Relaxed structures from a DFT study of interstitial H in CdTe (F-43m)

They can include metastable forms, forms that only their symmetry keeps from distorting, and reference structures, such as a clean host or a free molecule. Many lattices were held, and may come from another functional. Learned potentials proposed many of the starting structures, and made any amorphous part.

A supercell with the defect (32 Cd, 1 H and 32 Te atoms, charge -1), relaxed in r2SCAN:
65
Lattice="0 0 13.1147 0 13.1149 0 -13.1149 0 0" pbc="T T T"
Cd -0.029 6.546 0.012
Cd -6.207 6.147 0.41
Te -4.873 1.534 1.572
Te -1.679 4.918 1.639
H -5.141 4.975 1.582
Te -11.509 8.227 1.62
Te -8.249 11.479 1.644
Te -1.637 11.475 1.645
Te -11.511 1.593 1.667
Te -8.475 4.896 1.661
Te -4.873 8.307 1.708
Cd -6.097 3.79 2.768
Cd -0.022 3.302 3.256
Cd -9.957 6.597 3.327
Cd -3.28 6.605 3.315
Cd -13.095 9.879 3.286
Cd -6.59 9.894 3.292
Cd -3.286 13.093 3.304
Cd -9.759 0.099 3.356
Te -8.026 1.788 4.769
Te -1.641 1.636 4.922
Te -8.219 8.202 4.916
Te -11.438 11.505 4.923
Te -11.511 4.891 4.965
Te -4.873 4.986 5.023
Te -1.581 8.225 4.952
Te -4.938 11.49 4.958
Cd -6.666 0.057 6.501
Cd -9.759 3.202 6.459
Cd -13.11 0.002 6.556
Cd -3.287 3.253 6.58
Cd -13.096 6.566 6.602
Cd -6.606 6.578 6.595
Cd -9.843 9.845 6.577
Cd -3.28 9.844 6.553
Te -11.437 1.634 8.167
Te -4.938 1.599 8.182
Te -8.248 4.913 8.193
Te -1.637 4.912 8.197
Te -11.429 8.18 8.248
Te -4.936 8.225 8.199
Te -8.179 11.457 8.215
Te -1.625 11.469 8.204
Cd -3.28 0.005 9.829
Cd -13.095 3.271 9.793
Cd -6.59 3.266 9.778
Cd -3.287 6.58 9.798
Cd -13.102 9.831 9.841
Cd -9.843 13.095 9.827
Cd -9.745 6.612 9.939
Cd -6.631 9.764 9.909
Te -1.582 1.606 11.447
Te -4.873 4.85 11.365
Te -11.509 4.938 11.446
Te -4.937 11.473 11.447
Te -8.219 1.641 11.47
Te -1.652 8.198 11.474
Te -11.429 11.424 11.493
Te -8.003 8.021 11.652
Cd -9.957 3.23 13.075
Cd -3.28 3.242 13.067
Cd -9.745 9.733 13.061
Cd -3.287 9.874 13.092
Cd -13.096 13.07 13.106
Cd -6.606 13.077 13.094

A supercell with the defect (32 Cd, 1 H and 32 Te atoms, charge -1), relaxed in HSE06:
65
Lattice="0 0 13.1147 0 13.1149 0 -13.1149 0 0" pbc="T T T"
Cd -0.026 6.546 0.012
Cd -6.215 6.154 0.404
Te -4.87 1.54 1.571
Te -1.676 4.918 1.639
H -5.139 4.978 1.579
Te -11.508 8.225 1.623
Te -8.244 11.479 1.644
Te -1.636 11.476 1.645
Te -11.509 1.595 1.665
Te -8.471 4.899 1.659
Te -4.872 8.305 1.705
Cd -6.101 3.79 2.768
Cd -0.02 3.3 3.258
Cd -9.949 6.597 3.329
Cd -3.277 6.605 3.312
Cd -13.098 9.875 3.286
Cd -6.586 9.891 3.291
Cd -3.285 13.095 3.303
Cd -9.764 0.091 3.353
Te -8.042 1.777 4.78
Te -1.639 1.635 4.923
Te -8.218 8.204 4.919
Te -11.442 11.5 4.924
Te -11.509 4.893 4.962
Te -4.87 4.986 5.018
Te -1.587 8.225 4.952
Te -4.935 11.49 4.955
Cd -6.66 0.055 6.502
Cd -9.764 3.204 6.467
Cd -13.108 0 6.558
Cd -3.285 3.254 6.577
Cd -13.098 6.565 6.598
Cd -6.602 6.575 6.592
Cd -9.843 9.845 6.578
Cd -3.283 9.844 6.556
Te -11.442 1.633 8.172
Te -4.935 1.602 8.182
Te -8.244 4.913 8.193
Te -1.636 4.912 8.196
Te -11.434 8.18 8.245
Te -4.936 8.223 8.2
Te -8.179 11.457 8.215
Te -1.626 11.469 8.204
Cd -3.283 0.002 9.828
Cd -13.098 3.271 9.798
Cd -6.586 3.267 9.782
Cd -3.284 6.578 9.799
Cd -13.102 9.831 9.841
Cd -9.843 13.094 9.827
Cd -9.752 6.607 9.933
Cd -6.628 9.765 9.907
Te -1.587 1.605 11.447
Te -11.508 4.934 11.448
Te -4.872 4.853 11.368
Te -4.936 11.472 11.45
Te -8.218 1.639 11.468
Te -1.65 8.199 11.474
Te -11.434 11.428 11.492
Te -8.019 8.031 11.641
Cd -9.949 3.229 13.076
Cd -3.277 3.245 13.067
Cd -9.752 9.739 13.065
Cd -3.284 9.873 13.094
Cd -13.098 13.074 13.107
Cd -6.602 13.08 13.098

A supercell with the defect (32 Cd, 1 H and 32 Te atoms, charge -1), relaxed in PBEsol:
65
Lattice="0 0 13.1147 0 13.1149 0 -13.1149 0 0" pbc="T T T"
Cd -0.028 6.547 0.011
Cd -6.252 6.191 0.367
H -5.132 5.028 1.53
Te -4.866 1.547 1.569
Te -1.677 4.918 1.64
Te -11.505 8.22 1.626
Te -8.242 11.481 1.65
Te -1.637 11.475 1.649
Te -11.507 1.592 1.669
Te -8.457 4.889 1.669
Te -4.872 8.297 1.706
Cd -6.037 3.842 2.715
Cd -0.019 3.3 3.257
Cd -9.948 6.589 3.328
Cd -3.269 6.61 3.314
Cd -13.099 9.872 3.287
Cd -6.579 9.894 3.291
Cd -3.285 13.1 3.305
Cd -9.773 0.084 3.366
Te -8.052 1.772 4.785
Te -1.635 1.633 4.925
Te -8.217 8.204 4.916
Te -11.447 11.492 4.931
Te -11.507 4.889 4.966
Te -4.866 4.989 5.011
Te -1.587 8.226 4.956
Te -4.938 11.496 4.958
Cd -6.676 0.051 6.507
Cd -9.773 3.192 6.473
Cd -3.285 3.253 6.573
Cd -13.1 6.561 6.597
Cd -6.605 6.575 6.589
Cd -9.842 9.838 6.581
Cd -3.287 9.846 6.555
Cd -13.112 13.11 6.563
Te -11.447 1.627 8.181
Te -4.939 1.599 8.176
Te -8.242 4.908 8.191
Te -1.637 4.908 8.197
Te -11.435 8.174 8.248
Te -4.937 8.218 8.2
Te -8.182 11.448 8.224
Te -1.629 11.463 8.209
Cd -3.287 0.002 9.826
Cd -13.099 3.271 9.801
Cd -6.579 3.267 9.779
Cd -3.286 6.572 9.798
Cd -13.102 9.827 9.846
Cd -9.842 13.091 9.834
Cd -9.753 6.599 9.928
Cd -6.621 9.763 9.909
Te -1.586 1.602 11.446
Te -4.872 4.852 11.375
Te -8.217 1.642 11.468
Te -11.505 4.931 11.453
Te -1.654 8.196 11.476
Te -11.435 11.425 11.498
Te -4.937 11.473 11.455
Te -8.021 8.028 11.645
Cd -9.948 3.229 13.083
Cd -3.269 3.243 13.062
Cd -9.753 9.744 13.074
Cd -3.286 9.874 13.1
Cd -13.1 13.075 13.112
Cd -6.605 13.084 13.098

A supercell with the defect (32 Cd, 1 H and 32 Te atoms, charge -1), relaxed in RPBE:
65
Lattice="0 0 13.1147 0 13.1149 0 -13.1149 0 0" pbc="T T T"
Cd -0.046 6.537 0.02
Cd -6.225 6.14 0.418
Te -4.876 1.524 1.568
Te -1.707 4.918 1.64
H -5.141 4.969 1.589
Te -11.514 8.227 1.612
Te -8.27 11.478 1.645
Te -1.646 11.472 1.648
Te -11.517 1.589 1.67
Te -8.492 4.884 1.673
Te -4.879 8.309 1.704
Cd -6.11 3.771 2.786
Cd -0.028 3.314 3.244
Cd -9.969 6.605 3.335
Cd -3.281 6.623 3.332
Cd -13.08 9.896 3.284
Cd -6.591 9.906 3.285
Cd -3.288 13.096 3.313
Cd -9.746 0.125 3.363
Te -7.977 1.826 4.732
Te -1.634 1.638 4.919
Te -8.215 8.203 4.91
Te -11.421 11.519 4.924
Te -11.517 4.887 4.969
Te -4.876 4.99 5.033
Te -1.561 8.231 4.953
Te -4.942 11.492 4.964
Cd -9.746 3.194 6.433
Cd -6.679 0.063 6.494
Cd -3.276 9.84 6.546
Cd -13.11 0 6.558
Cd -3.288 3.244 6.576
Cd -13.096 6.562 6.618
Cd -6.62 6.574 6.604
Cd -9.84 9.84 6.575
Te -11.421 1.634 8.154
Te -4.942 1.593 8.18
Te -8.27 4.912 8.194
Te -1.646 4.909 8.2
Te -4.941 8.229 8.194
Te -8.176 11.456 8.216
Te -1.626 11.468 8.204
Te -11.418 8.177 8.256
Cd -3.276 0.011 9.833
Cd -13.08 3.274 9.776
Cd -6.591 3.272 9.767
Cd -3.291 6.588 9.798
Cd -13.098 9.834 9.838
Cd -9.839 13.097 9.832
Cd -6.632 9.759 9.913
Cd -9.735 6.623 9.961
Te -1.561 1.604 11.442
Te -11.514 4.946 11.445
Te -4.879 4.853 11.363
Te -4.941 11.479 11.444
Te -8.215 1.647 11.469
Te -1.65 8.201 11.472
Te -11.418 11.416 11.495
Te -7.962 7.993 11.68
Cd -3.281 3.225 13.049
Cd -9.735 9.711 13.049
Cd -9.969 3.222 13.067
Cd -3.291 9.874 13.084
Cd -13.095 13.054 13.11
Cd -6.62 13.068 13.099
